Relaxed point defects in InAsF6 (R-3)

Each is one defect in a periodic cell, named by the atoms that it adds and removes. Nearby atoms may have rearranged, and its site needn't be the most stable one. Unless it was free, the lattice is the bulk crystal's, which may come from another functional.

One F vacancy (As8F47In8, charge +1), loosely relaxed in r2SCAN:
63
Lattice="7.4481 4.3002 5.0401 -7.4481 4.3002 5.0401 0 -8.6003 5.0401" pbc="T T T"
F 0.44 -1.514 2.66
F -1.294 0.446 2.852
F 0.989 1.05 2.917
As 0.08 -0.206 3.648
F -1.001 -0.887 4.794
F 1.282 -0.286 4.866
F -5.045 2.523 5.247
F 0.34 -5.652 5.258
F -1.373 -3.873 5.286
F 1.001 -3.264 5.283
F -3.326 0.755 5.285
F 4.05 0.767 5.297
F 2.323 2.512 5.313
F -2.651 3.106 5.287
F 4.714 3.141 5.258
As -0.005 -4.28 6.294
As -3.7 2.135 6.298
As 3.716 2.154 6.307
F -1.02 -5.283 7.303
F 1.368 -4.677 7.297
F -0.347 -2.91 7.336
F -4.73 1.147 7.301
F -2.344 1.754 7.339
F 5.111 1.799 7.307
F -4.078 3.519 7.302
F 3.388 3.541 7.321
F 2.724 1.168 7.363
In 3.752 -6.405 7.581
In 0.018 -0.001 7.7
F -3.374 -3.529 7.809
F 4.066 -3.529 7.797
F -5.093 -1.769 7.794
F 2.345 -1.763 7.816
F -2.7 -1.159 7.822
F 4.735 -1.161 7.793
F 0.341 2.917 7.81
F -1.372 4.687 7.795
F 1.015 5.288 7.782
As -3.728 -2.152 8.827
As 3.72 -2.15 8.822
As -0.004 4.302 8.816
F -4.756 -3.145 9.833
F 2.705 -3.14 9.848
F 5.099 -2.537 9.825
F -4.083 -0.777 9.846
F 3.377 -0.772 9.846
F -1.023 3.314 9.848
F 1.366 3.914 9.835
F -0.345 5.685 9.825
F -2.362 -2.54 9.86
In -0.017 -4.121 10.085
In -3.661 2.109 10.09
In 3.646 2.119 10.081
F 0.35 -1.382 10.304
F -1.37 0.38 10.314
F 1.006 0.992 10.325
As -0.008 -0.009 11.335
F -1.02 -1.005 12.353
F 1.355 -0.392 12.361
F -0.365 1.362 12.373
In 3.65 -2.101 12.607
In -0.022 4.095 12.566
In -0.018 0.042 14.922

One As vacancy (As7F48In8, charge -3, atomic moments summing to 1.3 μB), relaxed in r2SCAN:
63
Lattice="7.4481 4.3002 5.0401 -7.4481 4.3002 5.0401 0 -8.6003 5.0401" pbc="T T T"
In -0.012 0.006 1.349
In 0.04 -4.021 2.447
F 0.271 -1.747 2.429
F -1.659 0.637 2.45
F 1.375 1.118 2.429
In 3.467 2.037 2.449
In -3.507 1.987 2.452
F 1.005 -3.44 5.148
In -3.45 -2.036 5.112
In 3.511 -1.986 5.109
F -1.361 -1.111 5.139
F 1.667 -0.633 5.113
F -3.471 0.852 5.147
F -0.264 1.755 5.121
F 2.483 2.575 5.142
In -0.033 4.031 5.109
F -1.386 -4.045 5.269
F 4.208 0.813 5.284
F -2.806 3.226 5.272
F 0.337 -5.783 5.459
F -5.174 2.597 5.456
F 4.845 3.182 5.46
In 0.024 0.01 6.213
As 0.002 -4.3 6.299
As -3.723 2.15 6.299
As 3.727 2.15 6.301
F -0.333 -2.818 7.14
F 2.61 1.118 7.143
F -2.271 1.701 7.14
F 1.391 -4.555 7.329
F -4.64 1.073 7.325
F 3.247 3.488 7.318
F -1.001 -5.161 7.451
F 4.972 1.725 7.46
F -3.974 3.447 7.451
F -3.362 -3.509 7.78
F 2.364 -1.828 7.773
F 4.723 -1.16 7.779
F -2.766 -1.131 7.772
F 0.402 2.956 7.773
F -1.365 4.656 7.788
F 1.006 5.331 7.846
F 4.11 -3.544 7.852
F -5.126 -1.787 7.857
As -3.724 -2.151 8.82
As 3.727 -2.152 8.82
As 0.001 4.299 8.819
F -2.322 -2.515 9.783
F 3.344 -0.76 9.788
F -1.005 3.265 9.792
F 1.367 3.941 9.85
F -4.682 -3.171 9.868
F 2.731 -3.144 9.861
F 5.09 -2.477 9.867
F -4.085 -0.793 9.86
F -0.401 5.641 9.865
F 0.404 -1.359 10.32
F -1.376 0.346 10.325
F 0.993 1.032 10.341
As 0.002 -0.001 11.341
F -0.989 -1.035 12.34
F 1.379 -0.349 12.356
F -0.4 1.357 12.361

One interstitial F atom (As8F49In8, charge -1), loosely relaxed in r2SCAN:
65
Lattice="7.4481 4.3002 5.0401 -7.4481 4.3002 5.0401 0 -8.6003 5.0401" pbc="T T T"
F 0.307 -1.259 2.412
In 3.709 2.11 2.548
In -0.028 -4.328 2.568
F -1.374 0.485 2.571
F 1.033 1.046 2.581
As -0.007 0.027 3.56
F 1.357 -3.281 3.849
F -1.018 -1.019 4.519
F 1.372 -0.418 4.535
In 3.175 -2.439 4.706
F -0.32 1.348 4.651
F -3.14 0.872 4.864
In -3.684 -2.11 5.03
F -4.971 2.508 5.044
F -2.636 3.268 5.005
F 4.085 0.816 5.239
F 2.357 2.554 5.247
In 0.04 4.325 5.242
F 4.737 3.179 5.299
F 0.551 -5.373 5.546
F -1.183 -3.609 5.533
As -3.541 2.153 5.998
F 1.13 -3.017 6.3
As 3.711 2.153 6.284
As -0.046 -4.228 6.697
F -4.423 1.008 6.94
F -2.103 1.814 6.928
F -3.968 3.437 7.101
F -1.225 -5.386 7.262
F 2.673 1.142 7.267
F 5.05 1.779 7.337
F 3.325 3.512 7.317
In -0.005 -0.001 7.594
F -3.378 -3.5 7.802
F -5.12 -1.777 7.78
F 4.662 -1.119 7.822
F 0.422 2.902 7.804
F -1.341 4.651 7.82
F 1.023 5.288 7.817
F 1.089 -4.847 7.897
F 3.888 -3.479 7.854
F -0.649 -3.099 7.911
F -2.759 -1.112 7.901
F 2.262 -1.602 8.102
As -3.79 -2.163 8.846
As 0.032 4.266 8.844
As 3.727 -2.093 8.898
F -4.837 -3.2 9.793
F 5.168 -2.55 9.782
F -0.96 3.244 9.813
F 1.431 3.911 9.83
F -0.328 5.655 9.848
F -2.472 -2.538 9.927
F -4.207 -0.836 9.908
F 2.769 -3.064 10.014
F 3.555 -0.723 10.002
In 0.022 8.519 10.001
F -1.365 0.299 10.212
F 0.352 -1.434 10.295
F 1.004 0.933 10.283
As -0.046 -0.049 11.292
F -1.083 -1.055 12.287
F 1.304 -0.422 12.342
F -0.431 1.312 12.298
In 3.723 -2.135 12.498

One interstitial As atom (As9F48In8, charge +3), loosely relaxed in r2SCAN:
65
Lattice="7.4481 4.3002 5.0401 -7.4481 4.3002 5.0401 0 -8.6003 5.0401" pbc="T T T"
In -3.711 2.193 2.572
F 0.927 0.655 2.744
F -1.473 0.318 2.92
F -0.001 -1.692 2.972
As -1.152 -3.209 3.344
As -0.123 0.034 3.955
F 1.241 -0.503 4.864
F -0.31 1.476 4.854
In -0.004 -8.542 5.042
F 0.58 -3.296 4.991
F -1.144 -0.876 5.037
F 3.848 0.802 5.042
F 4.608 3.107 4.997
In 3.66 -2.164 5.079
F 0.368 -5.711 5.235
F -3.474 0.801 5.245
F -5.13 2.607 5.245
F 2.148 2.633 5.336
F -2.728 3.155 5.5
F -1.533 -4.257 5.755
As 3.623 2.174 6.066
As 0.114 -4.383 6.346
As -3.853 2.115 6.324
F 5.403 1.6 6.794
F 1.769 -4.452 6.86
F -5.051 1.034 7.173
F 3.66 3.446 7.226
F 2.92 1.157 7.273
F -0.143 -2.984 7.353
F -2.635 1.571 7.443
F -4.287 3.382 7.435
F -5.129 -1.745 7.485
F -0.398 -5.439 7.623
F -2.723 -1.185 7.616
F -3.412 -3.498 7.716
F 4.348 -3.202 7.673
F 2.593 -1.497 7.719
In -0.105 -0.048 7.678
F 1.096 5.09 7.919
F -1.402 4.64 8.036
F 4.957 -0.85 8.107
F 0.264 2.796 8.149
As -3.728 -2.102 8.689
As 3.801 -2.039 8.845
As -0.005 4.285 8.975
F -4.195 -0.659 9.526
F 2.687 -3.154 9.57
F -4.844 -3.007 9.652
F -2.425 -2.412 9.787
F 5.057 -2.53 9.945
F -0.168 5.725 9.93
F 3.323 -0.783 9.976
In 3.619 1.944 10.043
In -0.08 -4.15 10.145
F 1.395 3.838 10.112
F -0.959 3.456 10.228
F -1.287 0.553 10.346
F 1.111 1.064 10.321
F 0.355 -1.293 10.417
As 0.054 0.127 11.365
In 0.609 3.81 12.172
F -0.217 1.677 12.3
In -3.687 -2.124 12.431
F 1.385 -0.213 12.425
F -1.002 -0.711 12.453

One interstitial In atom (As8F48In9, charge +3), loosely relaxed in r2SCAN:
65
Lattice="7.4481 4.3002 5.0401 -7.4481 4.3002 5.0401 0 -8.6003 5.0401" pbc="T T T"
F -1.306 0.297 2.448
F 1.04 0.847 2.493
In -3.701 2.154 2.53
In 3.726 2.147 2.601
F 0.28 -1.473 2.669
As -0.021 0.082 3.65
F -0.39 1.562 4.439
F -1.088 -0.82 4.661
F 1.319 -0.282 4.666
In -3.79 -2.039 5.095
In -0.002 4.277 5.113
F 0.536 -5.47 5.188
F -1.223 -3.726 5.227
F -3.692 0.802 5.227
F 2.577 2.625 5.199
F -3.029 3.157 5.191
F 4.212 0.803 5.342
F -5.407 2.565 5.548
F 5.027 3.119 5.462
F 1.098 -3.105 5.623
In 7.295 3.341 5.614
As -3.835 2.133 6.346
As -0.017 -4.177 6.403
As 3.774 2.139 6.356
F -1.102 -5.36 7.057
F -2.332 1.72 7.113
F 2.662 1.164 7.258
F 3.421 3.522 7.342
F -4.052 3.488 7.422
F 1.234 -4.745 7.463
F -0.533 -2.971 7.532
In 0.079 -0.012 7.5
F -4.732 1.132 7.453
F 5.084 1.733 7.475
F 4.624 -1.118 7.605
F 4.095 -3.521 7.723
In 7.013 0.035 7.653
F -3.001 -1.17 7.756
F 0.405 2.999 7.801
F -3.528 -3.561 7.912
F -1.325 4.802 8
F -5.399 -1.961 8.091
F 2.314 -1.849 8.141
F 1.032 5.403 8.19
As 3.882 -2.174 8.804
As -3.768 -2.179 8.924
As 0.005 4.229 8.944
In -7.012 -3.064 9.207
F 5.556 -2.471 9.44
F -2.355 -2.513 9.85
F -4.148 -0.812 9.915
F 3.757 -0.841 9.912
F -1.072 3.222 9.855
F -4.774 -3.185 10.024
F 3.246 -3.231 10.026
In -3.752 2.087 10.041
F 1.281 3.786 10.03
F -1.277 0.159 10.182
F -0.42 5.575 10.224
F 1.096 0.797 10.309
F 0.517 -1.606 10.52
As 0.016 -0.146 11.279
F -0.398 1.391 12.201
F -1.038 -0.974 12.382
F 1.294 -0.284 12.521

One interstitial In atom (As8F48In9, charge +1), loosely relaxed in r2SCAN:
65
Lattice="7.4481 4.3002 5.0401 -7.4481 4.3002 5.0401 0 -8.6003 5.0401" pbc="T T T"
In -0.004 -0.659 1.193
F 1.349 0.781 1.962
F -1.516 0.238 2.347
In 3.401 1.924 2.376
In 0.023 -4.203 2.53
In -3.431 1.777 2.495
F 0.326 -1.924 2.741
As 0.097 0.091 4.28
F 0.458 -5.604 5.119
In 3.712 -2.1 5.107
F -1.092 -0.893 5.139
F -1.321 -3.904 5.235
F 2.354 2.527 5.206
In -0.092 4.188 5.239
F 4.042 0.743 5.262
F -3.501 0.877 5.253
F -0.343 1.517 5.269
F 4.777 3.094 5.293
F 1.029 -3.244 5.368
F 1.378 -0.419 5.411
F -2.863 3.245 5.426
F -5.247 2.615 5.631
As 0.002 -4.286 6.304
As 3.692 2.125 6.264
As -3.744 2.131 6.441
F -0.987 -5.441 7.147
F 1.355 -4.754 7.288
F 2.649 1.172 7.288
F -2.285 1.688 7.28
F 5.044 1.738 7.322
F 3.309 3.513 7.27
F -0.428 -3.02 7.402
F -4.662 1.032 7.436
F -3.347 -3.504 7.637
F -5.088 -1.773 7.572
F 4.557 -1.094 7.627
F -3.998 3.398 7.628
F 4.03 -3.49 7.697
F -2.683 -1.133 7.739
In -0.033 -0.057 7.727
F 0.382 3.185 7.841
F 2.22 -1.827 8.027
F -1.311 4.98 7.991
F 1.073 5.556 8.12
As -3.75 -2.152 8.653
As 3.759 -2.149 8.771
As 0.024 4.465 8.972
F -4.923 -3.18 9.53
F 5.37 -2.47 9.506
F -4.199 -0.834 9.694
F -2.508 -2.6 9.781
F 3.562 -0.815 9.871
F -1.033 3.427 9.889
F 3.038 -3.206 9.952
In 3.796 2.102 9.986
F 1.342 3.989 10.006
F 0.982 0.886 10.205
F -0.342 5.776 10.169
F -1.402 0.258 10.265
F 0.375 -1.529 10.452
As -0.022 -0.062 11.251
F -0.379 1.498 12.182
F -1.008 -0.842 12.443
F 1.32 -0.198 12.387
In 0.145 0.988 14.234

One interstitial In atom (As8F48In9, charge +2, atomic moments summing to 0.8 μB), loosely relaxed in r2SCAN:
65
Lattice="7.4481 4.3002 5.0401 -7.4481 4.3002 5.0401 0 -8.6003 5.0401" pbc="T T T"
In -0.291 -0.671 1.329
F 1.196 0.607 2.196
F 0.261 -2.281 2.465
In 3.268 1.819 2.499
In -3.457 1.86 2.555
F -1.579 0.16 2.722
As 0.092 -0.213 4.391
F 0.384 -5.486 4.56
F -0.238 1.457 4.833
F -1.354 -3.809 5.033
In -3.539 -2.278 4.951
F 0.997 -3.184 5.096
In 0.057 4.211 5.093
In 3.811 -2.003 5.224
F -3.488 0.845 5.179
F 2.423 2.579 5.263
F -2.853 3.25 5.311
F 4.09 0.798 5.358
F -1.131 -0.83 5.517
F 4.862 3.149 5.463
F 1.392 -0.318 5.613
F -5.226 2.548 5.567
As 0.003 -4.299 5.995
As -3.703 2.132 6.327
As 3.702 2.162 6.373
F -0.926 -5.593 6.686
F 1.406 -4.909 6.797
F -2.26 1.675 7.167
F -0.356 -3.197 7.261
In -6.648 -0.018 7.257
F -4.629 0.959 7.368
F 2.643 1.21 7.372
F 3.304 3.554 7.357
F 5.026 1.763 7.452
F -5.068 -1.721 7.563
F -3.998 3.336 7.552
F 3.85 -3.482 7.717
F 4.511 -1.122 7.711
F -3.401 -3.519 7.772
F -2.64 -1.182 7.789
In 0.033 0.102 7.834
F -1.286 4.948 7.784
F 0.452 3.163 7.868
F 2.135 -1.76 8.14
F 1.108 5.529 8.092
As -3.729 -2.124 8.739
As 3.675 -2.166 8.838
As -0.03 4.492 8.876
F 5.274 -2.591 9.538
F -4.979 -3.06 9.619
F -4.199 -0.737 9.664
F -1.085 3.447 9.79
F -2.531 -2.549 9.903
F 2.924 -3.224 10.003
F 3.558 -0.856 9.979
F -0.442 5.8 9.999
F 1.264 4.051 10.079
F -1.378 0.447 10.398
F 1.042 0.947 10.383
F 0.289 -1.443 10.598
As -0.028 0.041 11.394
F -0.304 1.634 12.345
F -1.079 -0.665 12.582
F 1.273 -0.178 12.569
In 0.077 0.949 14.388

F in place of one In atom (As8F49In7, charge -2), loosely relaxed in r2SCAN:
64
Lattice="7.4481 4.3002 5.0401 -7.4481 4.3002 5.0401 0 -8.6003 5.0401" pbc="T T T"
F 0.096 -1.48 1.203
In 0.001 -3.365 1.99
F -1.208 0.198 3.06
F 1.174 0.93 3.12
F 0.658 -1.449 3.66
As 0.085 0.09 4.187
F -0.4 1.609 4.906
F -4.963 2.499 4.939
F -3.267 0.778 5.108
F -2.631 3.172 5.126
F 0.438 -5.631 5.238
F 4.684 3.138 5.221
F -1.259 -3.805 5.269
F -0.991 -0.744 5.326
F 2.296 2.618 5.313
F 1.334 -0.005 5.427
F 3.98 0.799 5.376
F 1.178 -3.28 5.497
As -3.706 2.171 6.083
As 0.046 -4.34 6.289
As 3.681 2.253 6.311
F -4.754 1.164 7.051
F -4.122 3.548 7.072
F -1.053 -5.355 7.209
F -2.406 1.787 7.19
F 3.376 3.693 7.269
F 1.333 -4.822 7.406
F -0.337 -3.023 7.411
F 2.665 1.345 7.423
F 5.012 1.882 7.377
F -1.435 4.456 7.423
F 0.958 5.061 7.403
F 0.285 2.71 7.461
In -3.795 6.328 7.515
F 3.998 -3.543 7.747
F -5.081 -1.8 7.688
F -2.718 -1.188 7.69
F 4.678 -1.181 7.666
F -3.369 -3.555 7.776
F 2.307 -1.763 7.752
In -0.041 -0.106 7.8
As -0.062 4.099 8.463
As -3.754 -2.144 8.746
As 3.709 -2.132 8.75
F -0.437 5.486 9.4
F -1.066 3.099 9.485
F 1.333 3.742 9.456
F -4.085 -0.709 9.702
F 3.347 -0.72 9.731
F -4.737 -3.086 9.81
F 2.682 -3.09 9.801
F -2.367 -2.464 9.77
F 5.064 -2.481 9.757
In -0.033 -4.255 9.916
In -3.688 2.08 10.074
In 3.638 2.182 10.068
F 0.308 -1.396 10.343
F -1.409 0.353 10.494
F 0.981 0.941 10.515
As -0.029 -0.105 11.509
F -1.055 -1.203 12.376
F 1.368 -0.601 12.426
In 3.746 -2.149 12.499
F -0.366 1.178 12.59

As in place of one F atom (As9F47In8, charge -2), loosely relaxed in r2SCAN:
64
Lattice="7.4481 4.3002 5.0401 -7.4481 4.3002 5.0401 0 -8.6003 5.0401" pbc="T T T"
F -1.308 0.26 2.388
F 1.19 0.739 2.425
F 0.328 -1.524 2.642
In 3.429 2.017 2.619
In -3.569 1.68 2.705
As 0.03 -0.075 3.608
F -1.14 -1.084 4.565
F 1.449 -0.662 4.648
F 1.513 2.343 4.617
As -0.244 1.891 4.979
In 7.143 4.186 4.976
F 0.431 -5.635 5.093
F -1.319 -3.905 5.094
In 3.634 -1.842 5.193
F 3.953 0.717 5.171
F 4.983 3.145 5.151
F 1.039 -3.267 5.298
F -3.175 0.859 5.444
F -5.046 2.491 5.489
F -2.743 3.282 5.635
As -0.011 -4.346 6.173
As 3.675 2.193 6.291
As -3.703 2.141 6.529
F -1.07 -5.401 7.045
F 1.304 -4.762 7.256
F -0.441 -3.037 7.26
F 5.064 1.649 7.26
In 0.259 0.164 7.415
F -4.686 1.026 7.426
F 2.609 1.003 7.436
In 7.306 0.098 7.525
F -2.345 1.774 7.564
F -4.137 3.421 7.641
F -2.763 -1.155 7.802
F 0.446 3.018 7.797
F -1.308 4.754 7.831
F 1.063 5.395 7.812
F 4.146 -3.563 7.914
F -3.322 -3.545 7.939
F 2.31 -1.952 7.927
F -5.138 -1.851 7.873
F 4.658 -1.155 7.913
F 3.583 3.683 7.98
As 0.072 4.375 8.826
As 3.713 -2.222 8.933
As -3.737 -2.131 8.857
F -4.098 -0.736 9.839
F -0.928 3.365 9.842
F 1.444 4.009 9.842
In -0.146 -3.679 9.893
F 5.112 -2.52 9.937
F -2.306 -2.414 9.88
F 3.278 -0.887 9.944
In 3.768 2.237 9.882
F -0.282 5.731 9.875
F 2.774 -3.3 9.956
F -4.655 -3.116 9.969
F 0.41 -1.246 10.329
F -1.39 0.443 10.326
F 0.964 1.156 10.322
As -0.016 0.134 11.342
F -0.993 -0.927 12.335
F -0.446 1.497 12.347
F 1.348 -0.211 12.354

As in place of one F atom (As9F47In8, charge -1, atomic moments summing to 0.6 μB), loosely relaxed in r2SCAN:
64
Lattice="7.4481 4.3002 5.0401 -7.4481 4.3002 5.0401 0 -8.6003 5.0401" pbc="T T T"
F -1.25 0.265 2.492
In -0.068 -4.216 2.569
F 1.185 0.801 2.575
In 3.466 2.03 2.566
F 0.424 -1.524 2.69
As 0.06 -0.125 3.683
F -1.083 -1.159 4.614
F 1.48 -0.641 4.736
F 1.424 2.292 4.854
In 7.243 4.246 5.001
In 3.782 -1.841 5.115
F 4.127 0.673 5.183
As -0.252 1.78 5.209
F 0.343 -5.712 5.275
F -1.424 -3.999 5.325
F 0.938 -3.323 5.347
F -3.204 0.942 5.275
F 5.009 3.216 5.27
F -5.124 2.5 5.433
F -2.844 3.364 5.473
As -0.045 -4.375 6.322
As 3.794 2.198 6.272
As -3.726 2.189 6.408
F -1.026 -5.417 7.32
F 1.33 -4.744 7.341
F -4.624 1.036 7.339
F 5.143 1.655 7.295
F -0.432 -3.033 7.395
F -2.307 1.863 7.368
In 0.59 0.19 7.516
F 2.648 0.952 7.609
F -4.147 3.447 7.55
In 3.784 6.026 7.62
F -1.286 4.679 7.744
F 1.048 5.403 7.741
F -2.814 -1.145 7.816
F 0.52 3.002 7.805
F 3.619 3.665 7.823
F 4.077 -3.584 7.895
F -5.192 -1.859 7.904
F 2.256 -1.925 7.882
F 4.622 -1.197 7.861
F -3.351 -3.539 8.017
As 0.083 4.384 8.79
As 3.665 -2.228 8.898
As -3.783 -2.102 8.886
In 3.762 2.241 9.843
F -0.886 3.359 9.814
F 1.464 4.1 9.81
F -0.342 5.75 9.782
F 2.694 -3.276 9.92
F 5.052 -2.532 9.92
F -2.352 -2.346 9.934
F 3.242 -0.876 9.892
F -4.171 -0.706 9.85
In -0.294 -3.672 9.974
F -4.694 -3.076 10.029
F 0.909 1.099 10.104
F 0.372 -1.287 10.18
F -1.424 0.385 10.213
As -0.035 0.109 11.212
F -0.962 -0.944 12.243
F 1.377 -0.198 12.155
F -0.43 1.486 12.198

In in place of one F atom (As8F47In9, charge +2), loosely relaxed in r2SCAN:
64
Lattice="7.4481 4.3002 5.0401 -7.4481 4.3002 5.0401 0 -8.6003 5.0401" pbc="T T T"
In 0.018 -0.028 0.203
F 1.122 0.836 2.637
F -1.376 0.351 2.729
F 0.29 -1.436 3.001
As 0.001 0.061 3.862
In -0.171 2.523 4.809
F 1.411 -0.368 4.912
In 3.538 -2.073 5.027
F -1.075 -0.837 4.985
In -3.624 -2.143 5.065
F -3.488 0.613 5.18
F -5.002 2.532 5.237
F -2.532 2.865 5.164
F 4.625 3.059 5.22
F 4.053 0.682 5.319
F 2.254 2.378 5.286
F 0.286 -5.72 5.459
F 0.998 -3.343 5.565
F -1.405 -3.917 5.665
As -3.694 1.986 6.241
As 3.697 2.072 6.309
As 0.014 -4.388 6.529
F -2.293 1.493 7.165
F -3.855 3.39 7.25
F 0.961 5.283 7.247
F -4.753 1.079 7.276
F 5.092 1.755 7.308
F 3.303 3.476 7.259
F -1.357 4.707 7.308
F 2.703 1.102 7.363
F 0.281 2.911 7.376
F 1.376 -4.849 7.524
In 3.694 6.306 7.519
F -0.986 -5.417 7.593
In 0.062 -0.058 7.567
In 7.363 0.091 7.58
In -3.743 6.383 7.57
F -0.251 -3.053 7.708
F 2.309 -1.739 7.749
F -2.597 -1.291 7.817
F 3.978 -3.539 7.874
F -5.015 -1.868 7.928
F -3.274 -3.645 7.951
F 4.719 -1.168 7.969
As -0.04 4.317 8.42
As -3.616 -2.223 8.883
As 3.605 -2.16 8.855
F 1.369 3.977 9.338
F -0.352 5.75 9.329
F -1.061 3.362 9.42
F 2.386 -3.153 9.76
F -2.126 -2.582 9.888
F -3.866 -0.834 9.897
F 3.171 -0.83 9.89
F -4.529 -3.179 10.016
F 4.813 -2.64 10.018
In 0.026 -3.372 10.115
F 0.349 -1.27 10.18
F -1.339 0.525 10.3
F 1.009 1.118 10.361
As -0.032 0.179 11.38
F -1.025 -0.97 12.216
F 1.333 -0.352 12.297
F -0.404 1.466 12.455

In in place of one F atom (As8F47In9, charge +1, atomic moments summing to 0.9 μB), loosely relaxed in r2SCAN:
64
Lattice="7.4481 4.3002 5.0401 -7.4481 4.3002 5.0401 0 -8.6003 5.0401" pbc="T T T"
In -0.025 0.019 0.128
F -1.426 0.292 2.542
In 3.494 1.984 2.489
F 1.16 0.804 2.552
F 0.282 -1.503 2.833
As -0.027 -0.038 3.751
F -1.15 -1.12 4.877
F 1.458 -0.609 4.89
In -3.49 -2.147 5.037
In 3.577 -2.101 4.983
F 4.066 0.74 5.241
F -3.406 0.767 5.153
F -2.738 3.115 5.184
F 2.289 2.448 5.253
F -5.143 2.518 5.347
F 4.655 3.131 5.263
F 0.329 -5.764 5.518
F 0.96 -3.376 5.55
In -0.219 2.326 5.54
F -1.414 -4.019 5.637
As -3.725 2.098 6.244
As 3.709 2.093 6.279
As 0.002 -4.415 6.558
F -2.227 1.711 7.107
In 0.219 -0.394 7.156
F -4.624 1.059 7.3
F 2.678 1.083 7.265
F 5.062 1.725 7.308
F -3.968 3.435 7.333
F 3.274 3.461 7.277
In 3.891 6.209 7.486
F -0.973 -5.388 7.64
F 1.384 -4.774 7.561
F -0.302 -3.006 7.643
F 0.965 5.312 7.61
F 2.337 -1.799 7.697
F -1.367 4.603 7.665
F -3.328 -3.542 7.814
F -5.1 -1.807 7.845
F -2.69 -1.184 7.752
F 4.745 -1.195 7.825
F 4.034 -3.56 7.851
F 0.39 2.931 7.873
As -3.691 -2.161 8.8
As 3.674 -2.16 8.804
As -0.024 4.405 8.773
F -0.441 5.862 9.609
F 2.534 -3.106 9.798
F -2.24 -2.512 9.798
F -3.998 -0.789 9.829
F 3.269 -0.771 9.761
F 1.357 4.168 9.783
F -4.622 -3.158 9.886
F 4.955 -2.558 9.925
F 0.382 -1.185 9.932
F -1.007 3.475 9.861
In -0.028 -3.365 10.191
F -1.375 0.528 10.202
F 0.969 1.213 10.279
As -0.013 0.129 11.195
F -0.948 -1.123 11.973
F 1.381 -0.4 12.074
F -0.422 1.306 12.392
In -0.005 4.261 12.606

In in place of one As atom (As7F48In9, charge -2), relaxed in r2SCAN:
64
Lattice="7.4481 4.3002 5.0401 -7.4481 4.3002 5.0401 0 -8.6003 5.0401" pbc="T T T"
In -0.006 -0.007 0.305
In 0.065 -4.011 2.431
In -3.508 1.946 2.432
In 3.441 2.065 2.431
F 0.293 -1.615 2.481
F -1.545 0.556 2.475
F 1.252 1.067 2.483
In 0 0.003 3.778
In -3.439 -2.064 5.127
In 3.509 -1.948 5.123
F -1.249 -1.063 5.077
F 1.543 -0.557 5.081
F -0.297 1.618 5.076
In -0.068 4.012 5.121
F 0.961 -3.331 5.202
F -3.37 0.826 5.204
F 2.401 2.489 5.205
F -1.403 -4.018 5.295
F 4.181 0.789 5.303
F -2.776 3.215 5.293
F 0.383 -5.705 5.353
F -5.134 2.52 5.353
F 4.747 3.182 5.351
As -0.001 -4.3 6.299
As -3.726 2.147 6.299
As 3.723 2.149 6.3
F -0.385 -2.896 7.244
In -0.003 -0.005 7.247
F -2.32 1.773 7.245
F 1.402 -4.582 7.302
F -4.679 1.08 7.303
F 2.7 1.116 7.251
F 3.267 3.509 7.299
F -0.963 -5.27 7.395
F 5.046 1.81 7.397
F -4.083 3.468 7.393
F -3.342 -3.509 7.79
F 4.127 -3.526 7.83
F -5.12 -1.809 7.837
F 2.362 -1.826 7.766
F -2.768 -1.126 7.77
F 4.714 -1.136 7.791
F 0.402 2.952 7.772
F -1.374 4.644 7.792
F 0.989 5.334 7.836
As -3.727 -2.151 8.818
As 3.726 -2.151 8.815
As -0.003 4.298 8.818
F 2.738 -3.166 9.838
F -2.333 -2.492 9.798
F -4.113 -0.792 9.845
F 3.326 -0.777 9.8
F -0.993 3.263 9.802
F 1.369 3.952 9.844
F -4.688 -3.176 9.865
F 5.092 -2.476 9.863
F -0.408 5.644 9.864
F 0.39 -1.365 10.32
F -1.379 0.352 10.323
F 0.994 1.024 10.331
As -0.001 0 11.337
F -0.995 -1.026 12.344
F 1.377 -0.353 12.352
F -0.392 1.365 12.354

In in place of one As atom (As7F48In9, charge -1, atomic moments summing to 0.7 μB), loosely relaxed in r2SCAN:
64
Lattice="7.4481 4.3002 5.0401 -7.4481 4.3002 5.0401 0 -8.6003 5.0401" pbc="T T T"
In 0.102 0.029 0.687
F 0.241 -1.497 2.288
F -1.369 0.562 2.26
F 1.228 0.943 2.323
In -0.005 -0.009 3.811
F -1.317 -1.031 5.024
F 1.529 -0.629 5.046
F -0.254 1.633 5.036
F 0.99 -3.599 5.1
In -3.511 -2.119 5.09
In 3.552 -1.965 5.091
F -3.624 0.94 5.083
F 2.571 2.633 5.109
In -0.076 4.052 5.095
F -1.414 -4.107 5.266
F 4.218 0.801 5.268
F -2.838 3.263 5.261
F 0.242 -5.928 5.43
F -5.247 2.765 5.409
F 4.964 3.148 5.382
As -0.022 -4.406 6.275
As -3.81 2.215 6.265
As 3.806 2.179 6.264
F -0.291 -2.911 7.119
F 2.661 1.209 7.142
F -2.392 1.679 7.113
F 1.378 -4.712 7.275
In -0.032 -0.02 7.27
F -4.798 1.162 7.252
F 3.394 3.555 7.267
F -1.027 -5.231 7.447
F 5.04 1.731 7.423
F -4.014 3.497 7.436
F 4.027 -3.58 7.831
F -3.433 -3.502 7.798
F 2.345 -1.798 7.821
F 4.731 -1.217 7.754
F -2.732 -1.142 7.841
F 0.371 2.928 7.826
F -1.319 4.713 7.788
F -5.12 -1.691 7.854
F 1.088 5.278 7.853
As 3.73 -2.171 8.82
As -3.757 -2.143 8.843
As 0.02 4.311 8.835
F -4.797 -3.137 9.848
F -2.391 -2.573 9.84
F 5.11 -2.566 9.82
F 3.42 -0.766 9.807
F -1.041 3.341 9.825
F 2.727 -3.117 9.897
F -4.066 -0.796 9.916
F 1.342 3.898 9.905
F -0.324 5.692 9.854
F 0.344 -1.355 10.415
F -1.34 0.448 10.415
F 1.065 1.001 10.464
As 0.005 0.016 11.437
F -1.06 -0.971 12.423
In 3.74 -2.248 12.453
In -3.687 -2.056 12.5
F 1.342 -0.423 12.478
F -0.327 1.386 12.475
In 0.041 4.347 12.467
